Relaxed structures from a DFT study of interstitial Cu at the As core of the 30° Shockley partial in GaAs (F-43m)

They can include metastable forms and reference structures, such as a clean host or a free molecule. Learned potentials proposed many of the starting structures, and made any amorphous part.

The defect in the dipole's cell (As288CuGa288, charge +1), relaxed in r2SCAN:
577
Lattice="21.4436 -19.6645 0.9696 20.3312 19.6645 -0.8532 0 0 16.0337" pbc="T T T"
As 12.494 9.405 -0.364
Ga 28.728 10.247 -0.282
As 17.192 6.131 -0.188
As 24.153 6.128 -0.154
Ga 19.511 6.941 -0.155
Ga 26.46 6.946 -0.205
As 19.489 9.398 -0.169
As 26.43 9.4 -0.209
Ga 14.827 10.212 -0.238
Ga 21.806 10.212 -0.162
As 14.854 12.674 -0.209
Ga 24.127 13.492 -0.151
Ga 17.251 3.676 -0.121
Ga 24.22 3.674 -0.099
As 21.814 12.67 -0.126
Ga 17.184 13.485 -0.138
As 24.167 15.95 -0.075
As 17.251 15.943 -0.048
Ga 19.581 16.775 -0.025
As 12.858 -0.418 0.125
Ga 15.139 0.399 0.066
Ga 26.864 -2.859 0.236
Ga 12.938 -2.874 0.284
As 31.643 -3.589 0.394
Ga 10.709 -6.189 0.504
Ga 31.624 -6.072 0.493
As 10.669 -3.756 0.51
As 8.393 -6.98 0.602
Ga 6.146 -2.879 0.722
Ga 33.996 -2.813 0.859
As 6.281 -0.411 0.86
Cu 9.638 -0.65 1.04
Ga 4.002 0.425 0.969
As 41.213 -0.425 1.1
Ga 38.927 0.412 1.166
As 4.229 2.881 1.203
As 34.161 -0.372 1.289
Ga 6.581 3.696 1.261
As 6.639 6.153 1.362
Ga 34.49 3.746 1.507
As 34.53 6.187 1.541
Ga 8.986 6.929 1.547
Ga 11.328 10.251 1.613
As 11.401 2.807 1.679
As 32.191 2.992 1.679
As 13.682 6.12 1.718
Ga 29.91 7.002 1.674
As 29.893 9.44 1.695
Ga 13.727 3.657 1.794
As 27.623 6.137 1.79
Ga 16.009 6.939 1.8
Ga 22.991 6.938 1.85
As 15.997 9.399 1.78
As 22.961 9.393 1.839
Ga 18.321 10.21 1.832
Ga 25.271 10.208 1.804
As 25.266 12.66 1.84
As 18.433 2.856 1.904
As 25.384 2.857 1.909
Ga 20.744 3.671 1.916
Ga 27.682 3.681 1.851
As 20.679 6.125 1.857
As 18.339 12.67 1.869
Ga 20.659 13.488 1.886
As 23.224 -0.419 2.044
As 30.044 -0.411 1.953
Ga 25.524 0.403 2.008
As 20.713 15.947 1.973
Ga 23.031 16.782 1.952
As 16.293 -0.418 2.089
Ga 11.64 0.388 2.132
Ga 18.583 0.405 2.052
As 18.729 -16.789 2.212
Ga 21.042 -15.957 2.174
As 21.046 -3.684 2.186
Ga 16.4 -2.871 2.207
Ga 23.359 -2.871 2.19
As 21.11 -13.502 2.255
Ga 16.501 -12.669 2.315
Ga 23.431 -12.683 2.261
As 16.506 -10.219 2.337
As 23.454 -10.226 2.29
Ga 18.815 -9.405 2.292
Ga 25.779 -9.414 2.332
As 18.793 -6.952 2.273
As 25.771 -6.956 2.305
Ga 14.157 -6.149 2.346
Ga 21.105 -6.139 2.257
As 14.103 -3.696 2.285
As 28.054 -3.68 2.283
Ga 30.374 -2.824 2.321
Ga 28.097 -6.137 2.376
Ga 32.168 0.652 2.384
As 30.45 -10.257 2.479
Ga 11.879 -9.435 2.457
As 11.865 -6.996 2.483
As 32.793 -6.936 2.533
Ga 7.239 -6.186 2.628
Ga 9.529 -2.917 2.575
As 7.242 -3.746 2.701
Ga 35.133 -6.154 2.753
As 35.189 -3.694 2.844
Ga 37.542 -2.894 2.932
Ga 7.447 0.42 2.901
As 2.842 -0.416 2.959
Ga 0.556 0.42 3.022
As 37.785 -0.439 3.151
As 9.613 -0.558 3.344
Ga 35.502 0.363 3.257
As 7.749 2.856 3.272
As 35.616 2.851 3.465
Ga 10.136 3.585 3.599
As 10.154 6.073 3.589
Ga 33.382 6.99 3.562
As 12.491 9.402 3.645
Ga 31.087 3.848 3.692
As 31.052 6.261 3.682
Ga 12.484 6.924 3.694
Ga 28.736 10.222 3.723
As 14.933 2.84 3.837
As 28.843 2.86 3.843
As 17.188 6.125 3.82
Ga 26.464 6.947 3.8
As 19.486 9.394 3.839
As 26.431 9.397 3.797
Ga 14.822 10.215 3.771
Ga 21.803 10.209 3.846
As 14.844 12.68 3.802
As 21.918 2.853 3.93
Ga 17.249 3.669 3.888
Ga 24.22 3.67 3.908
As 24.158 6.125 3.852
Ga 19.508 6.937 3.853
As 21.811 12.667 3.882
Ga 17.175 13.485 3.875
Ga 24.123 13.487 3.857
As 24.161 15.945 3.937
Ga 22.064 0.401 4.038
Ga 28.917 0.379 3.978
As 17.232 15.944 3.972
Ga 19.559 16.776 3.988
As 19.77 -0.417 4.055
As 26.632 -0.422 4.055
Ga 15.131 0.392 4.088
As 22.183 -16.782 4.173
Ga 17.576 -15.964 4.23
Ga 24.514 -15.952 4.18
As 17.578 -3.691 4.209
As 24.535 -3.69 4.217
Ga 19.88 -2.87 4.18
As 12.844 -0.438 4.168
As 17.643 -13.506 4.303
As 24.586 -13.496 4.268
Ga 19.953 -12.683 4.265
Ga 26.921 -12.684 4.329
As 19.97 -10.226 4.294
Ga 22.287 -9.411 4.29
As 15.331 -6.963 4.335
As 22.271 -6.955 4.27
Ga 17.634 -6.143 4.278
Ga 24.592 -6.145 4.294
Ga 12.954 -2.893 4.302
Ga 26.853 -2.868 4.252
As 13.051 -10.241 4.435
As 26.952 -10.221 4.35
Ga 15.351 -9.411 4.351
As 29.299 -6.934 4.407
As 31.659 -3.586 4.399
Ga 29.287 -9.409 4.457
Ga 10.712 -6.215 4.517
Ga 31.629 -6.07 4.499
As 10.688 -3.781 4.534
As 8.395 -7.001 4.609
Ga 6.138 -2.882 4.734
Ga 34.036 -2.85 4.853
As 6.251 -0.414 4.881
Ga 32.251 0.648 4.867
Ga 3.983 0.43 4.989
As 41.155 -0.422 5.124
Ga 38.865 0.414 5.205
As 4.223 2.884 5.214
As 34.374 -0.437 5.284
Ga 6.579 3.692 5.27
As 6.636 6.15 5.374
Ga 34.51 3.749 5.484
As 34.538 6.187 5.547
As 32.227 2.972 5.643
Ga 8.983 6.93 5.554
Ga 11.326 10.251 5.621
As 11.377 2.771 5.686
As 13.672 6.103 5.725
Ga 29.905 7.002 5.715
As 29.893 9.436 5.718
Ga 13.714 3.634 5.799
Ga 27.673 3.682 5.83
As 27.618 6.137 5.799
Ga 16.002 6.928 5.807
As 15.992 9.39 5.785
As 22.959 9.389 5.846
Ga 18.317 10.202 5.839
Ga 25.269 10.199 5.812
As 25.259 12.649 5.847
As 18.442 2.856 5.91
As 25.377 2.855 5.919
Ga 20.75 3.671 5.924
As 20.681 6.124 5.864
Ga 22.992 6.936 5.855
As 18.336 12.661 5.875
Ga 20.654 13.482 5.892
As 30.241 -0.355 5.95
Ga 18.622 0.406 6.047
Ga 25.489 0.4 6.045
As 20.702 15.94 5.976
Ga 23.015 16.778 5.955
As 16.344 -0.427 6.072
As 23.2 -0.422 6.07
As 18.713 -16.788 6.225
Ga 21.029 -15.954 6.186
As 21.045 -3.687 6.2
Ga 16.425 -2.88 6.211
Ga 23.356 -2.874 6.202
Ga 11.639 0.354 6.194
As 21.104 -13.499 6.265
Ga 16.506 -12.668 6.32
Ga 23.425 -12.676 6.271
As 16.509 -10.219 6.348
As 23.453 -10.219 6.299
Ga 18.817 -9.406 6.303
Ga 25.78 -9.406 6.343
As 18.794 -6.954 6.286
As 25.778 -6.946 6.314
Ga 21.105 -6.141 6.268
As 14.137 -3.721 6.284
As 28.077 -3.66 6.288
Ga 30.402 -2.788 6.32
Ga 14.175 -6.171 6.35
Ga 28.107 -6.123 6.383
As 30.448 -10.258 6.488
Ga 11.892 -9.476 6.459
As 11.892 -7.049 6.467
As 32.788 -6.936 6.544
Ga 7.233 -6.207 6.63
Ga 9.544 -3.03 6.598
As 7.229 -3.767 6.707
Ga 35.126 -6.153 6.773
As 35.171 -3.692 6.879
Ga 7.334 0.422 6.937
Ga 37.519 -2.881 6.952
As 2.806 -0.419 6.955
Ga 0.536 0.426 7.017
As 9.518 -0.627 7.205
As 37.699 -0.42 7.203
Ga 35.403 0.441 7.343
As 7.751 2.845 7.283
As 35.595 2.9 7.487
Ga 10.148 3.589 7.611
As 10.152 6.073 7.594
Ga 33.381 6.974 7.576
Ga 31.087 3.726 7.681
As 31.072 6.175 7.683
Ga 12.484 6.925 7.699
As 12.491 9.401 7.651
Ga 28.727 10.226 7.731
As 14.947 2.846 7.839
As 28.815 2.882 7.843
As 17.192 6.129 7.826
Ga 26.459 6.938 7.812
As 19.486 9.394 7.848
As 26.428 9.39 7.806
Ga 14.823 10.208 7.778
As 14.85 12.671 7.808
Ga 29.001 0.438 7.915
As 21.917 2.853 7.942
Ga 17.259 3.676 7.891
Ga 24.221 3.672 7.918
As 24.152 6.124 7.862
Ga 19.512 6.939 7.86
Ga 21.802 10.207 7.854
As 21.804 12.663 7.89
Ga 17.179 13.482 7.879
Ga 24.116 13.48 7.862
As 24.138 15.935 7.938
As 26.701 -0.41 8.034
As 17.24 15.94 7.97
Ga 19.566 16.774 7.995
As 12.966 -0.464 8.114
As 19.753 -0.417 8.081
Ga 15.213 0.406 8.058
Ga 22.046 0.4 8.062
As 22.178 -16.779 8.18
Ga 17.573 -15.957 8.247
Ga 24.509 -15.946 8.188
As 17.578 -3.692 8.227
As 24.543 -3.683 8.225
Ga 19.879 -2.871 8.194
As 17.639 -13.5 8.316
As 24.583 -13.492 8.276
Ga 19.951 -12.681 8.278
Ga 26.919 -12.687 8.34
As 19.971 -10.224 8.305
Ga 22.288 -9.408 8.301
As 22.275 -6.952 8.28
Ga 17.632 -6.146 8.292
Ga 24.596 -6.139 8.303
Ga 12.992 -2.923 8.293
Ga 26.864 -2.86 8.254
As 26.951 -10.224 8.36
Ga 15.347 -9.42 8.365
As 15.328 -6.97 8.354
As 29.295 -6.935 8.417
As 31.642 -3.588 8.411
As 13.045 -10.251 8.457
Ga 29.285 -9.409 8.465
Ga 10.737 -6.312 8.49
Ga 31.623 -6.071 8.51
As 10.76 -3.904 8.483
As 8.394 -7.005 8.611
Ga 6.107 -2.899 8.731
Ga 33.996 -2.812 8.877
As 6.135 -0.426 8.878
Ga 3.896 0.445 8.991
As 41.182 -0.425 9.128
Ga 38.904 0.414 9.19
As 4.216 2.887 9.221
As 34.163 -0.371 9.307
Ga 6.587 3.68 9.282
As 6.636 6.141 9.384
Ga 34.49 3.745 9.531
As 34.53 6.185 9.57
Ga 8.983 6.927 9.563
Ga 11.327 10.25 9.629
As 11.426 2.805 9.68
As 32.191 2.991 9.699
As 13.687 6.126 9.73
Ga 29.91 6.997 9.692
As 29.894 9.434 9.713
As 9.575 -0.63 9.757
Ga 13.743 3.667 9.803
As 27.623 6.135 9.808
Ga 16.013 6.941 9.816
As 15.998 9.4 9.796
Ga 18.322 10.21 9.849
Ga 25.271 10.205 9.818
As 25.265 12.656 9.849
As 18.437 2.857 9.92
As 25.383 2.856 9.928
Ga 20.746 3.671 9.932
Ga 27.681 3.679 9.869
As 20.68 6.125 9.873
Ga 22.991 6.938 9.866
As 22.961 9.392 9.855
As 18.336 12.669 9.886
Ga 20.655 13.485 9.903
As 30.045 -0.411 9.972
Ga 11.767 0.386 10.044
Ga 25.524 0.403 10.029
As 20.703 15.943 9.989
Ga 23.018 16.775 9.966
As 16.306 -0.42 10.105
As 23.224 -0.419 10.07
Ga 18.593 0.407 10.073
As 18.72 -16.788 10.231
Ga 21.031 -15.953 10.195
As 21.048 -3.685 10.211
Ga 16.419 -2.874 10.226
Ga 23.36 -2.871 10.21
As 21.104 -13.499 10.274
Ga 16.501 -12.67 10.336
Ga 23.425 -12.678 10.282
As 23.451 -10.222 10.309
Ga 18.816 -9.406 10.314
As 18.795 -6.953 10.298
As 25.77 -6.953 10.324
Ga 21.107 -6.139 10.278
As 14.13 -3.713 10.308
As 28.054 -3.679 10.301
Ga 30.374 -2.824 10.338
As 16.507 -10.22 10.362
Ga 25.777 -9.41 10.352
Ga 14.167 -6.165 10.364
Ga 28.096 -6.136 10.395
Ga 9.564 -3.016 10.41
Ga 32.169 0.652 10.403
As 30.448 -10.259 10.495
Ga 11.886 -9.458 10.482
As 11.879 -7.025 10.502
As 32.791 -6.937 10.549
Ga 7.239 -6.196 10.632
As 7.251 -3.752 10.685
Ga 35.131 -6.155 10.771
Ga 7.488 0.403 10.768
As 35.187 -3.695 10.862
Ga 37.539 -2.895 10.953
As 2.797 -0.423 10.982
Ga 0.523 0.424 11.05
As 37.78 -0.441 11.18
Ga 35.498 0.362 11.282
As 7.801 2.822 11.274
As 35.615 2.849 11.488
Ga 10.179 3.591 11.611
As 10.163 6.076 11.598
Ga 33.379 7 11.591
Ga 31.087 3.85 11.712
As 31.052 6.265 11.703
Ga 12.492 6.93 11.708
As 12.494 9.406 11.66
Ga 28.737 10.229 11.737
As 17.191 6.128 11.836
Ga 26.464 6.951 11.817
As 26.432 9.402 11.813
Ga 14.825 10.218 11.788
As 14.846 12.682 11.819
As 14.935 2.855 11.851
As 21.916 2.855 11.949
As 28.844 2.862 11.862
Ga 17.254 3.673 11.903
Ga 24.219 3.672 11.926
As 24.158 6.127 11.869
Ga 19.51 6.939 11.87
As 19.489 9.396 11.855
Ga 21.806 10.211 11.862
As 21.815 12.669 11.896
Ga 17.177 13.486 11.893
Ga 24.13 13.489 11.869
As 24.174 15.946 11.939
Ga 28.918 0.38 11.997
As 17.236 15.945 11.991
Ga 19.564 16.775 12.009
As 12.803 -0.439 12.126
As 19.76 -0.415 12.084
As 26.633 -0.421 12.075
Ga 15.098 0.407 12.071
Ga 22.057 0.402 12.061
As 22.177 -16.781 12.19
Ga 24.51 -15.949 12.2
As 17.574 -3.686 12.238
As 24.535 -3.689 12.237
Ga 19.877 -2.868 12.203
Ga 17.574 -15.964 12.252
As 17.642 -13.506 12.325
As 24.584 -13.494 12.286
Ga 19.952 -12.683 12.287
Ga 26.92 -12.686 12.347
As 19.97 -10.226 12.315
Ga 22.287 -9.41 12.311
As 22.272 -6.955 12.291
Ga 17.63 -6.139 12.301
Ga 24.591 -6.144 12.313
Ga 12.948 -2.892 12.294
Ga 26.854 -2.867 12.271
As 26.952 -10.223 12.367
Ga 15.349 -9.406 12.375
As 15.325 -6.958 12.366
As 29.299 -6.935 12.424
As 31.658 -3.587 12.416
As 13.046 -10.228 12.474
Ga 29.287 -9.41 12.474
Ga 10.694 -6.171 12.486
Ga 31.629 -6.071 12.516
As 10.663 -3.719 12.467
As 8.391 -6.991 12.619
Ga 6.157 -2.889 12.729
As 6.337 -0.424 12.807
Ga 34.035 -2.851 12.872
Ga 4.043 0.421 12.939
Ga 32.25 0.648 12.887
As 41.158 -0.424 13.159
Ga 38.867 0.413 13.233
As 4.242 2.875 13.216
As 34.371 -0.438 13.306
Ga 6.602 3.672 13.274
As 6.647 6.137 13.379
Ga 34.509 3.751 13.505
As 34.538 6.19 13.569
Ga 8.99 6.926 13.569
Ga 11.328 10.251 13.638
As 11.408 2.818 13.7
As 32.227 2.973 13.662
As 13.685 6.126 13.743
Ga 29.906 7.015 13.732
As 29.89 9.453 13.737
Ga 13.734 3.666 13.82
Ga 27.674 3.688 13.848
As 27.619 6.144 13.817
Ga 16.012 6.941 13.824
As 16 9.4 13.802
Ga 25.271 10.205 13.829
As 18.434 2.858 13.929
As 25.378 2.858 13.936
Ga 20.745 3.67 13.942
As 20.68 6.125 13.881
Ga 22.992 6.937 13.872
As 22.961 9.392 13.863
Ga 18.325 10.21 13.856
As 18.345 12.668 13.892
As 25.262 12.656 13.862
Ga 20.666 13.489 13.909
As 30.242 -0.355 13.968
As 20.726 15.947 13.991
Ga 23.046 16.784 13.967
As 16.279 -0.414 14.089
As 23.198 -0.421 14.088
Ga 11.662 0.404 14.121
Ga 18.576 0.406 14.063
Ga 25.488 0.403 14.063
As 18.716 -16.789 14.244
Ga 21.032 -15.956 14.206
As 21.043 -3.685 14.22
Ga 16.396 -2.866 14.228
Ga 23.354 -2.872 14.221
As 21.105 -13.501 14.284
Ga 16.506 -12.665 14.34
Ga 23.427 -12.678 14.291
As 23.455 -10.221 14.317
Ga 18.816 -9.404 14.322
As 18.792 -6.951 14.306
As 25.779 -6.946 14.331
Ga 21.103 -6.139 14.287
As 14.098 -3.691 14.309
As 28.078 -3.661 14.306
Ga 30.403 -2.788 14.337
As 16.508 -10.216 14.369
Ga 25.782 -9.406 14.359
Ga 14.152 -6.144 14.368
Ga 28.108 -6.123 14.401
As 30.451 -10.261 14.502
Ga 11.872 -9.41 14.48
As 11.848 -6.963 14.489
Ga 9.529 -2.976 14.531
As 32.789 -6.936 14.56
Ga 7.234 -6.194 14.647
As 7.234 -3.757 14.714
Ga 35.128 -6.153 14.79
As 9.566 -0.585 14.776
As 35.174 -3.692 14.897
Ga 7.409 0.441 14.875
Ga 37.522 -2.882 14.971
As 2.89 -0.415 14.951
Ga 0.597 0.419 15.027
As 37.7 -0.421 15.226
As 7.765 2.857 15.299
Ga 35.404 0.44 15.362
As 35.599 2.897 15.503
Ga 10.155 3.591 15.631
As 10.157 6.077 15.612
Ga 33.374 6.993 15.588
Ga 31.087 3.731 15.697
As 31.071 6.182 15.699
Ga 12.488 6.929 15.72
Ga 29.001 0.44 15.931
As 14.938 2.849 15.863
As 28.815 2.885 15.859
As 26.702 -0.409 16.049
As 21.915 2.854 15.959
As 19.735 -0.415 16.088
Ga 22.033 0.4 16.074
As 22.195 -16.784 16.192
Ga 24.526 -15.958 16.199
As 17.56 -3.684 16.239
As 24.544 -3.683 16.241
Ga 19.866 -2.868 16.208
Ga 17.576 -15.959 16.264
As 17.642 -13.502 16.333
As 24.592 -13.501 16.289
Ga 19.953 -12.682 16.295
Ga 26.926 -12.691 16.347
As 19.974 -10.225 16.321
Ga 22.29 -9.408 16.318
As 22.276 -6.952 16.296
Ga 17.621 -6.138 16.305
Ga 24.597 -6.14 16.319
As 26.954 -10.227 16.372
Ga 15.341 -9.407 16.379
As 15.314 -6.956 16.366
As 29.296 -6.937 16.433
As 13.034 -10.224 16.465
Ga 29.287 -9.412 16.48
